Relaxed structures from a DFT study of Ti(C6H6)2 adsorbed on Si-terminated C49-TiSi2(021) (axes a < c < b)

They can include metastable forms and reference structures, such as a clean host or a free molecule. Learned potentials proposed many of the starting structures, and made any amorphous part.

A slab (C12H12Si84Ti43), relaxed in rev-vdW-DF2 with the first 70 atoms held:
151
Lattice="14.5656 0 0 -6.4782 13.0456 0 0 0 27.5" pbc="T T F"
Si 7.088 1.365 6
Si 4.082 3.228 6
Si 1.076 5.092 6
Si -1.93 6.956 6
Si 9.629 8.819 6
Si 6.623 10.683 6
Si 3.616 12.547 6
Si 0.186 0.299 6.371
Si 11.745 2.163 6.371
Si 8.739 4.027 6.371
Si 5.732 5.89 6.371
Si 2.726 7.754 6.371
Si -0.28 9.618 6.371
Si -3.286 11.481 6.371
Ti 4.557 0.638 7.026
Ti 1.551 2.502 7.026
Ti -1.455 4.365 7.026
Ti 10.104 6.229 7.026
Ti 7.098 8.092 7.026
Ti 4.091 9.956 7.026
Ti 1.085 11.82 7.026
Ti 9.312 1.595 7.299
Ti 6.306 3.459 7.299
Ti 3.3 5.322 7.299
Ti 0.293 7.186 7.299
Ti -2.713 9.05 7.299
Ti 8.846 10.913 7.299
Ti 5.84 12.777 7.299
Si 2.124 0.07 7.954
Si -0.882 1.933 7.954
Si 10.677 3.797 7.954
Si 7.671 5.661 7.954
Si 4.665 7.524 7.954
Si 1.658 9.388 7.954
Si -1.348 11.252 7.954
Si 6.78 0.868 8.325
Si 3.774 2.732 8.325
Si 0.768 4.595 8.325
Si -2.238 6.459 8.325
Si 9.321 8.323 8.325
Si 6.315 10.186 8.325
Si 3.309 12.05 8.325
Si 10.971 0.914 9.162
Si 7.964 2.778 9.162
Si 4.958 4.641 9.162
Si 1.952 6.505 9.162
Si -1.054 8.369 9.162
Si -4.061 10.232 9.162
Si 7.499 12.096 9.162
Si 1.062 1.712 9.533
Si 12.621 3.576 9.533
Si 9.615 5.44 9.533
Si 6.608 7.303 9.533
Si 3.602 9.167 9.533
Si 0.596 11.031 9.533
Si -2.41 12.894 9.533
Ti 8.439 0.187 10.188
Ti 5.433 2.051 10.188
Ti 2.427 3.915 10.188
Ti -0.579 5.778 10.188
Ti -3.586 7.642 10.188
Ti 7.974 9.506 10.188
Ti 4.967 11.369 10.188
Ti 13.194 1.145 10.46
Ti 10.188 3.008 10.46
Ti 7.182 4.872 10.46
Ti 4.176 6.736 10.46
Ti 1.169 8.599 10.46
Ti -1.837 10.463 10.46
Ti -4.843 12.326 10.46
Si 2.997 1.474 11.139
Si -0.01 3.338 11.135
Si 11.55 5.203 11.133
Si 8.542 7.067 11.138
Si 5.538 8.928 11.137
Si 2.53 10.794 11.135
Si -0.48 12.658 11.137
Si 10.632 0.372 11.52
Si 7.627 2.232 11.522
Si 4.621 4.096 11.522
Si 1.614 5.96 11.52
Si -1.393 7.823 11.521
Si -4.398 9.688 11.522
Si 7.163 11.55 11.521
Si 0.257 0.414 12.323
Si 11.81 2.269 12.346
Si 8.808 4.141 12.322
Si 5.805 6.005 12.322
Si 2.797 7.867 12.322
Si -0.21 9.731 12.322
Si -3.216 11.597 12.322
Si 4.968 1.299 12.819
Si 1.962 3.159 12.809
Si -1.045 5.025 12.809
Si 10.511 6.89 12.807
Si 7.508 8.753 12.816
Si 4.504 10.608 12.801
Si 1.486 12.479 12.8
Ti 9.35 1.651 13.345
Ti 6.345 3.52 13.341
Ti 3.338 5.383 13.34
Ti 0.331 7.247 13.339
Ti -2.675 9.11 13.342
Ti 8.884 10.976 13.342
Ti 5.874 12.836 13.334
Ti 2.498 0.676 13.607
Ti -0.512 2.538 13.589
Ti 11.053 4.402 13.578
Ti 8.049 6.264 13.607
Ti 5.039 8.127 13.605
Ti 2.032 9.99 13.599
Ti -0.974 11.855 13.606
Si 3.369 12.149 14.324
Si 6.854 0.967 14.365
Si 3.839 2.84 14.365
Si 0.841 4.697 14.353
Si -2.179 6.56 14.355
Si 9.392 8.425 14.365
Si 6.376 10.294 14.36
Si 0.116 0.205 14.641
Si 8.679 3.915 14.639
Si 5.67 5.785 14.638
Si 2.66 7.65 14.638
Si -0.343 9.512 14.638
Si -3.353 11.377 14.638
Si 11.684 2.083 14.7
H -1.202 4.096 16.323
H 5.517 12.734 16.366
H 10.965 4.698 16.728
H 9.691 0.566 16.788
C -1.618 4.007 17.326
C 11.731 0.041 17.363
C 10.413 0.533 17.605
C 11.581 4.344 17.555
H 0.226 3.246 18.175
H 7.226 12.707 18.184
Ti 11.889 2.171 18.287
C 12.693 0.011 18.394
C -0.807 3.531 18.376
C 10.047 0.949 18.906
C 11.037 4.234 18.855
H 9.992 4.487 19.033
H 9.041 1.322 19.096
C 12.345 0.483 19.692
C -1.363 3.369 19.675
C 11.843 3.742 19.916
C 11.011 0.926 19.95
H 13.077 0.461 20.497
H -0.748 3 20.493
H 11.426 3.651 20.916
H 10.733 1.251 20.951

A slab (C12H12Si84Ti43), relaxed in rev-vdW-DF2 with the first 70 atoms held:
151
Lattice="14.5656 0 0 -6.4782 13.0456 0 0 0 27.5" pbc="T T F"
Si 7.088 1.365 6
Si 4.082 3.228 6
Si 1.076 5.092 6
Si -1.93 6.956 6
Si 9.629 8.819 6
Si 6.623 10.683 6
Si 3.616 12.547 6
Si 0.186 0.299 6.371
Si 11.745 2.163 6.371
Si 8.739 4.027 6.371
Si 5.732 5.89 6.371
Si 2.726 7.754 6.371
Si -0.28 9.618 6.371
Si -3.286 11.481 6.371
Ti 4.557 0.638 7.026
Ti 1.551 2.502 7.026
Ti -1.455 4.365 7.026
Ti 10.104 6.229 7.026
Ti 7.098 8.092 7.026
Ti 4.091 9.956 7.026
Ti 1.085 11.82 7.026
Ti 9.312 1.595 7.299
Ti 6.306 3.459 7.299
Ti 3.3 5.322 7.299
Ti 0.293 7.186 7.299
Ti -2.713 9.05 7.299
Ti 8.846 10.913 7.299
Ti 5.84 12.777 7.299
Si 2.124 0.07 7.954
Si -0.882 1.933 7.954
Si 10.677 3.797 7.954
Si 7.671 5.661 7.954
Si 4.665 7.524 7.954
Si 1.658 9.388 7.954
Si -1.348 11.252 7.954
Si 6.78 0.868 8.325
Si 3.774 2.732 8.325
Si 0.768 4.595 8.325
Si -2.238 6.459 8.325
Si 9.321 8.323 8.325
Si 6.315 10.186 8.325
Si 3.309 12.05 8.325
Si 10.971 0.914 9.162
Si 7.964 2.778 9.162
Si 4.958 4.641 9.162
Si 1.952 6.505 9.162
Si -1.054 8.369 9.162
Si -4.061 10.232 9.162
Si 7.499 12.096 9.162
Si 1.062 1.712 9.533
Si 12.621 3.576 9.533
Si 9.615 5.44 9.533
Si 6.608 7.303 9.533
Si 3.602 9.167 9.533
Si 0.596 11.031 9.533
Si -2.41 12.894 9.533
Ti 8.439 0.187 10.188
Ti 5.433 2.051 10.188
Ti 2.427 3.915 10.188
Ti -0.579 5.778 10.188
Ti -3.586 7.642 10.188
Ti 7.974 9.506 10.188
Ti 4.967 11.369 10.188
Ti 13.194 1.145 10.46
Ti 10.188 3.008 10.46
Ti 7.182 4.872 10.46
Ti 4.176 6.736 10.46
Ti 1.169 8.599 10.46
Ti -1.837 10.463 10.46
Ti -4.843 12.326 10.46
Si 2.996 1.475 11.135
Si -0.009 3.34 11.132
Si 11.548 5.203 11.138
Si 8.545 7.064 11.136
Si 5.536 8.93 11.135
Si 2.526 10.795 11.137
Si -0.475 12.656 11.139
Si 10.632 0.369 11.522
Si 7.627 2.232 11.522
Si 4.62 4.096 11.52
Si 1.613 5.959 11.521
Si -1.392 7.824 11.522
Si -4.397 9.687 11.521
Si 7.16 11.554 11.52
Si 0.251 0.406 12.346
Si 11.814 2.277 12.322
Si 8.811 4.141 12.322
Si 5.803 6.003 12.322
Si 2.796 7.867 12.322
Si -0.21 9.734 12.322
Si -3.215 11.596 12.324
Si 4.968 1.295 12.809
Si 1.962 3.162 12.808
Si -1.048 5.026 12.807
Si 10.515 6.89 12.817
Si 7.51 8.743 12.8
Si 4.49 10.615 12.799
Si 1.496 12.481 12.819
Ti 9.351 1.656 13.341
Ti 6.344 3.519 13.341
Ti 3.337 5.383 13.338
Ti 0.331 7.247 13.341
Ti -2.676 9.113 13.342
Ti 8.88 10.972 13.334
Ti 5.878 12.832 13.344
Ti 2.494 0.675 13.588
Ti -0.506 2.538 13.576
Ti 11.055 4.4 13.608
Ti 8.045 6.263 13.605
Ti 5.038 8.126 13.598
Ti 2.031 9.991 13.605
Ti -0.975 11.858 13.607
Si 6.373 10.284 14.321
Si 6.844 0.977 14.365
Si 3.846 2.833 14.354
Si 0.828 4.696 14.354
Si -2.167 6.562 14.365
Si 9.381 8.431 14.361
Si 3.381 12.149 14.364
Si 11.686 2.051 14.638
Si 8.676 3.921 14.638
Si 5.666 5.786 14.638
Si 2.662 7.648 14.638
Si -0.347 9.514 14.638
Si -3.359 11.386 14.642
Si 0.124 0.22 14.7
H 1.793 2.219 16.323
H 8.403 10.888 16.369
H -0.597 2.881 16.691
H 6.114 11.819 16.761
C 1.36 2.144 17.321
C 8.136 11.254 17.361
C -0.001 2.515 17.528
C 6.826 11.775 17.587
H 3.171 1.341 18.201
H -4.474 10.837 18.207
Ti 0.241 0.339 18.275
C 2.142 1.653 18.385
C -5.48 11.209 18.403
C -0.567 2.426 18.82
C 6.454 12.204 18.881
H 12.957 2.707 18.981
H 5.454 12.6 19.058
C 1.563 1.51 19.676
C 8.733 11.695 19.695
C 0.209 1.92 19.895
C 7.405 12.167 19.936
H 2.156 1.13 20.505
H -5.11 11.663 20.507
H -0.224 1.846 20.89
H 7.123 12.503 20.932

A slab (C12H12Si84Ti43), relaxed in rev-vdW-DF2 with the first 70 atoms held:
151
Lattice="14.5656 0 0 -6.4782 13.0456 0 0 0 27.5" pbc="T T F"
Si 7.088 1.365 6
Si 4.082 3.228 6
Si 1.076 5.092 6
Si -1.93 6.956 6
Si 9.629 8.819 6
Si 6.623 10.683 6
Si 3.616 12.547 6
Si 0.186 0.299 6.371
Si 11.745 2.163 6.371
Si 8.739 4.027 6.371
Si 5.732 5.89 6.371
Si 2.726 7.754 6.371
Si -0.28 9.618 6.371
Si -3.286 11.481 6.371
Ti 4.557 0.638 7.026
Ti 1.551 2.502 7.026
Ti -1.455 4.365 7.026
Ti 10.104 6.229 7.026
Ti 7.098 8.092 7.026
Ti 4.091 9.956 7.026
Ti 1.085 11.82 7.026
Ti 9.312 1.595 7.299
Ti 6.306 3.459 7.299
Ti 3.3 5.322 7.299
Ti 0.293 7.186 7.299
Ti -2.713 9.05 7.299
Ti 8.846 10.913 7.299
Ti 5.84 12.777 7.299
Si 2.124 0.07 7.954
Si -0.882 1.933 7.954
Si 10.677 3.797 7.954
Si 7.671 5.661 7.954
Si 4.665 7.524 7.954
Si 1.658 9.388 7.954
Si -1.348 11.252 7.954
Si 6.78 0.868 8.325
Si 3.774 2.732 8.325
Si 0.768 4.595 8.325
Si -2.238 6.459 8.325
Si 9.321 8.323 8.325
Si 6.315 10.186 8.325
Si 3.309 12.05 8.325
Si 10.971 0.914 9.162
Si 7.964 2.778 9.162
Si 4.958 4.641 9.162
Si 1.952 6.505 9.162
Si -1.054 8.369 9.162
Si -4.061 10.232 9.162
Si 7.499 12.096 9.162
Si 1.062 1.712 9.533
Si 12.621 3.576 9.533
Si 9.615 5.44 9.533
Si 6.608 7.303 9.533
Si 3.602 9.167 9.533
Si 0.596 11.031 9.533
Si -2.41 12.894 9.533
Ti 8.439 0.187 10.188
Ti 5.433 2.051 10.188
Ti 2.427 3.915 10.188
Ti -0.579 5.778 10.188
Ti -3.586 7.642 10.188
Ti 7.974 9.506 10.188
Ti 4.967 11.369 10.188
Ti 13.194 1.145 10.46
Ti 10.188 3.008 10.46
Ti 7.182 4.872 10.46
Ti 4.176 6.736 10.46
Ti 1.169 8.599 10.46
Ti -1.837 10.463 10.46
Ti -4.843 12.326 10.46
Si 2.996 1.476 11.138
Si -0.01 3.338 11.137
Si 11.547 5.204 11.138
Si 8.543 7.068 11.139
Si 5.536 8.93 11.136
Si 2.528 10.794 11.137
Si -0.476 12.658 11.138
Si 10.632 0.37 11.521
Si 7.626 2.232 11.522
Si 4.62 4.095 11.521
Si 1.614 5.96 11.521
Si -1.389 7.825 11.518
Si -4.399 9.691 11.519
Si 7.163 11.553 11.52
Si 0.257 0.414 12.325
Si 11.817 2.279 12.322
Si 8.81 4.14 12.321
Si 5.803 6.006 12.319
Si 2.796 7.869 12.322
Si -0.206 9.734 12.322
Si -3.215 11.598 12.322
Si 4.966 1.298 12.811
Si 1.96 3.162 12.812
Si -1.043 5.021 12.806
Si 10.51 6.89 12.818
Si 7.503 8.751 12.816
Si 4.494 10.618 12.805
Si 1.494 12.481 12.812
Ti 9.35 1.656 13.341
Ti 6.342 3.518 13.341
Ti 3.336 5.383 13.34
Ti 0.332 7.247 13.338
Ti -2.671 9.111 13.329
Ti 8.882 10.971 13.346
Ti 5.877 12.84 13.337
Ti 2.499 0.675 13.604
Ti -0.506 2.538 13.606
Ti 11.052 4.403 13.604
Ti 8.045 6.258 13.593
Ti 5.036 8.131 13.599
Ti 2.034 9.993 13.606
Ti -0.973 11.856 13.604
Si -2.162 6.561 14.346
Si 6.37 10.309 14.344
Si 6.844 0.972 14.363
Si 3.84 2.835 14.363
Si 0.833 4.701 14.364
Si 9.379 8.432 14.371
Si 3.375 12.156 14.364
Si 0.121 0.193 14.641
Si 11.681 2.058 14.639
Si 8.675 3.92 14.638
Si 5.664 5.784 14.633
Si 2.661 7.65 14.639
Si -0.345 9.512 14.639
Si -3.353 11.377 14.635
H 7.025 8.224 16.258
H -3.09 8.759 16.343
H 7.524 5.999 17.281
H -3.125 6.458 17.297
C 7.211 8.154 17.33
C -3.286 8.626 17.407
H 7.071 10.301 17.629
H -3.629 10.746 17.757
C 7.493 6.89 17.909
C -3.31 7.313 17.948
C 7.244 9.335 18.106
C -3.602 9.752 18.204
Ti 9.241 8.261 18.452
C 7.734 6.798 19.31
C 10.998 7.134 19.337
C 7.515 9.25 19.505
C -3.892 9.571 19.589
H 7.939 5.831 19.768
H 10.993 6.134 19.768
C 7.715 7.974 20.106
H 7.538 10.151 20.115
C -3.83 8.265 20.157
H -4.132 10.428 20.215
H 7.907 7.905 21.176
H -4.037 8.128 21.217

A slab (C12H12Si84Ti43, net moment 0.3 μB), relaxed in rev-vdW-DF2 with the first 70 atoms held:
151
Lattice="14.5656 0 0 -6.4782 13.0456 0 0 0 27.5" pbc="T T F"
Si 7.088 1.365 6
Si 4.082 3.228 6
Si 1.076 5.092 6
Si -1.93 6.956 6
Si 9.629 8.819 6
Si 6.623 10.683 6
Si 3.616 12.547 6
Si 0.186 0.299 6.371
Si 11.745 2.163 6.371
Si 8.739 4.027 6.371
Si 5.732 5.89 6.371
Si 2.726 7.754 6.371
Si -0.28 9.618 6.371
Si -3.286 11.481 6.371
Ti 4.557 0.638 7.026
Ti 1.551 2.502 7.026
Ti -1.455 4.365 7.026
Ti 10.104 6.229 7.026
Ti 7.098 8.092 7.026
Ti 4.091 9.956 7.026
Ti 1.085 11.82 7.026
Ti 9.312 1.595 7.299
Ti 6.306 3.459 7.299
Ti 3.3 5.322 7.299
Ti 0.293 7.186 7.299
Ti -2.713 9.05 7.299
Ti 8.846 10.913 7.299
Ti 5.84 12.777 7.299
Si 2.124 0.07 7.954
Si -0.882 1.933 7.954
Si 10.677 3.797 7.954
Si 7.671 5.661 7.954
Si 4.665 7.524 7.954
Si 1.658 9.388 7.954
Si -1.348 11.252 7.954
Si 6.78 0.868 8.325
Si 3.774 2.732 8.325
Si 0.768 4.595 8.325
Si -2.238 6.459 8.325
Si 9.321 8.323 8.325
Si 6.315 10.186 8.325
Si 3.309 12.05 8.325
Si 10.971 0.914 9.162
Si 7.964 2.778 9.162
Si 4.958 4.641 9.162
Si 1.952 6.505 9.162
Si -1.054 8.369 9.162
Si -4.061 10.232 9.162
Si 7.499 12.096 9.162
Si 1.062 1.712 9.533
Si 12.621 3.576 9.533
Si 9.615 5.44 9.533
Si 6.608 7.303 9.533
Si 3.602 9.167 9.533
Si 0.596 11.031 9.533
Si -2.41 12.894 9.533
Ti 8.439 0.187 10.188
Ti 5.433 2.051 10.188
Ti 2.427 3.915 10.188
Ti -0.579 5.778 10.188
Ti -3.586 7.642 10.188
Ti 7.974 9.506 10.188
Ti 4.967 11.369 10.188
Ti 13.194 1.145 10.46
Ti 10.188 3.008 10.46
Ti 7.182 4.872 10.46
Ti 4.176 6.736 10.46
Ti 1.169 8.599 10.46
Ti -1.837 10.463 10.46
Ti -4.843 12.326 10.46
Si 2.995 1.476 11.139
Si -0.011 3.339 11.139
Si 11.551 5.2 11.136
Si 8.542 7.068 11.136
Si 5.536 8.931 11.141
Si 2.532 10.794 11.136
Si -0.48 12.658 11.136
Si 10.634 0.371 11.518
Si 7.625 2.233 11.52
Si 4.62 4.096 11.522
Si 1.614 5.96 11.522
Si -1.391 7.823 11.52
Si -4.397 9.689 11.518
Si 7.162 11.554 11.518
Si 0.256 0.413 12.327
Si 11.817 2.279 12.324
Si 8.81 4.141 12.321
Si 5.804 6.006 12.323
Si 2.798 7.869 12.323
Si -0.21 9.732 12.321
Si -3.215 11.597 12.324
Si 4.965 1.298 12.813
Si 1.959 3.16 12.811
Si -1.046 5.024 12.813
Si 10.521 6.879 12.798
Si 7.502 8.752 12.817
Si 4.503 10.612 12.818
Si 1.482 12.482 12.798
Ti 9.347 1.657 13.336
Ti 6.344 3.518 13.341
Ti 3.336 5.382 13.343
Ti 0.33 7.247 13.341
Ti -2.673 9.109 13.336
Ti 8.885 10.971 13.338
Ti 5.874 12.837 13.338
Ti 2.497 0.673 13.607
Ti -0.508 2.536 13.607
Ti 11.052 4.401 13.605
Ti 8.05 6.264 13.597
Ti 5.037 8.126 13.603
Ti 2.031 9.996 13.597
Ti -0.973 11.856 13.605
Si 9.411 8.425 14.327
Si 3.36 12.177 14.327
Si 6.847 0.972 14.364
Si 3.837 2.836 14.364
Si 0.833 4.698 14.364
Si -2.175 6.564 14.364
Si 6.385 10.296 14.374
Si 0.116 0.188 14.644
Si 11.677 2.057 14.64
Si 8.674 3.923 14.639
Si 5.669 5.782 14.639
Si 2.658 7.649 14.639
Si -0.344 9.514 14.639
Si -3.351 11.373 14.64
H 7.398 7.926 16.396
H 3.815 10.189 16.405
H 5.199 12.23 16.833
H 8.67 10.031 16.858
C 7.475 8.293 17.42
C 4.123 10.425 17.425
C 8.194 9.498 17.682
C 4.919 11.585 17.666
H 6.244 6.706 18.243
H 3.197 8.657 18.278
C 6.816 7.608 18.463
C 3.78 9.555 18.482
Ti 6.064 9.774 18.469
C 8.28 9.995 19.007
C 5.344 11.888 18.984
H 8.826 10.916 19.209
H 5.955 12.77 19.171
C 6.846 8.138 19.786
C 4.259 9.82 19.798
C 5.026 11.002 20.048
C 7.6 9.323 20.058
H 6.328 7.625 20.594
H 4.014 9.146 20.616
H 7.641 9.719 21.071
H 5.376 11.217 21.056
